Relaxed point defects in Sc6IrO12 (R-3)

Each is one defect in a periodic cell, named by the atoms that it adds and removes. Nearby atoms may have rearranged, and its site needn't be the most stable one. Unless it was free, the lattice is the bulk crystal's, which may come from another functional.

One interstitial O atom (Ir6O73Sc36), relaxed in r2SCAN with the lattice free:
115
Lattice="-9.1965 -0.0124 -0.0171 4.5713 -8.0527 -8.7149 18.4073 -5.3826 11.6975" pbc="T T T"
O 2.996 -7.824 -7.671
O -1.003 -6.669 -6.865
Sc -0.858 -8.73 -6.07
Sc 2.448 -7.749 -5.556
Sc -3.307 -6.308 -5.611
O 3.811 -6.272 -5.253
O 3.42 -9.538 -5.172
O 6.486 -8.217 -5.24
O 0.605 -6.88 -4.779
O -1.626 -5.175 -4.792
O 8.561 -9.258 -3.946
O -5.652 -3.965 -3.927
O 5.357 -9.823 -3.427
O 2.721 -7.81 -3.396
O 5.695 -6.512 -3.432
Sc 3.219 -9.783 -3.103
Sc 6.724 -8.335 -3.126
Sc 3.758 -6.015 -3.103
Sc 0.841 -7.373 -2.658
Sc -2.158 -5.146 -2.707
Sc 1.321 -3.619 -2.669
O 8.073 -6.954 -2.355
O -0.803 -3.626 -2.418
O 1.86 -5.556 -2.336
O 7.591 -10.52 -1.855
O 10.222 -9.457 -1.902
O -4.008 -4.215 -1.916
O -6.192 -2.478 -1.843
O 12.773 -9.33 -0.969
O 6.185 -8.276 -1.021
O 3.972 -6.523 -0.971
O -0.963 -1.313 -0.98
O 7.249 -5.227 -0.593
O 9.966 -7.132 -0.51
O 1.083 -3.786 -0.537
Sc -0.929 -3.429 -0.345
Sc 12.932 -11.412 -0.201
Sc 7.869 -7.141 -0.212
Sc 2.097 -5.623 -0.216
Ir 4.594 -8.061 0.035
Sc 7.054 -10.485 0.244
Sc 10.518 -9.011 0.245
Sc 5.393 -4.736 0.237
Sc -3.258 -0.947 0.178
Sc 2.476 -2.416 0.268
O 8.43 -9.021 0.535
O -2.817 -2.926 0.464
O -5.365 -0.933 0.509
O 17.264 -12.285 0.571
O 11.039 -10.953 0.554
O 3.452 -4.247 0.576
O 14.419 -9.56 1.074
O 12.202 -7.857 1.105
O 5.614 -6.782 1.068
O 0.863 -1.196 1.103
O -0.912 -4.33 1.743
O -0.404 -2.978 1.672
O 13.111 -11.926 1.889
O 8.267 -6.805 1.931
O 1.604 -5.619 1.903
O -3.461 -1.108 2.319
O 19.159 -12.511 2.408
O 16.51 -10.553 2.4
O 10.322 -9.2 2.397
O 5.385 -4.442 2.403
O 2.729 -2.483 2.411
Sc -2.469 -2.88 2.6
Sc 17.07 -12.491 2.72
Sc 11.32 -11.033 2.702
Sc 8.353 -8.82 2.695
Sc 3.304 -4.423 2.709
Ir 13.807 -13.385 2.96
Ir 9.223 -5.54 3.01
Sc 14.627 -10.047 3.191
Sc 11.703 -7.832 3.199
Sc 5.895 -6.336 3.179
Sc 0.835 -1.945 3.175
O 12.67 -9.632 3.506
O 6.48 -8.274 3.483
O 3.822 -6.309 3.481
O 0.871 -4.092 3.893
O 14.765 -12.027 3.961
O 7.633 -5.347 4.044
O 9.913 -6.936 4.051
O 6.189 -2.932 4.74
O 19.994 -10.963 4.836
O 17.764 -9.261 4.833
O 3.546 -3.995 4.819
O 14.559 -9.8 5.35
O 5.707 -6.527 5.325
O 11.948 -7.868 5.353
Sc 15.928 -8.327 5.633
Sc 12.955 -6.044 5.64
Sc 12.482 -9.806 5.655
Ir 4.609 -2.699 5.806
Ir 18.391 -10.759 5.871
Sc 7.079 -5.134 6.097
Sc 10.503 -3.629 6.058
Sc 10.054 -7.421 6.154
O 8.092 -6.966 6.424
O 11.049 -5.578 6.384
O 8.402 -3.601 6.377
O 5.23 -4.208 6.848
O 19.383 -9.466 6.91
O 15.375 -8.272 7.723
O 13.158 -6.545 7.757
O 7.339 -5.182 8.216
O 10.321 -3.794 8.179
O 9.988 -7.143 8.256
Sc 11.323 -5.615 8.518
Sc 17.07 -7.108 8.578
Ir 13.792 -8.065 8.777
Sc 14.638 -4.701 8.984
O 14.84 -6.774 9.773
O 10.801 -5.502 10.578
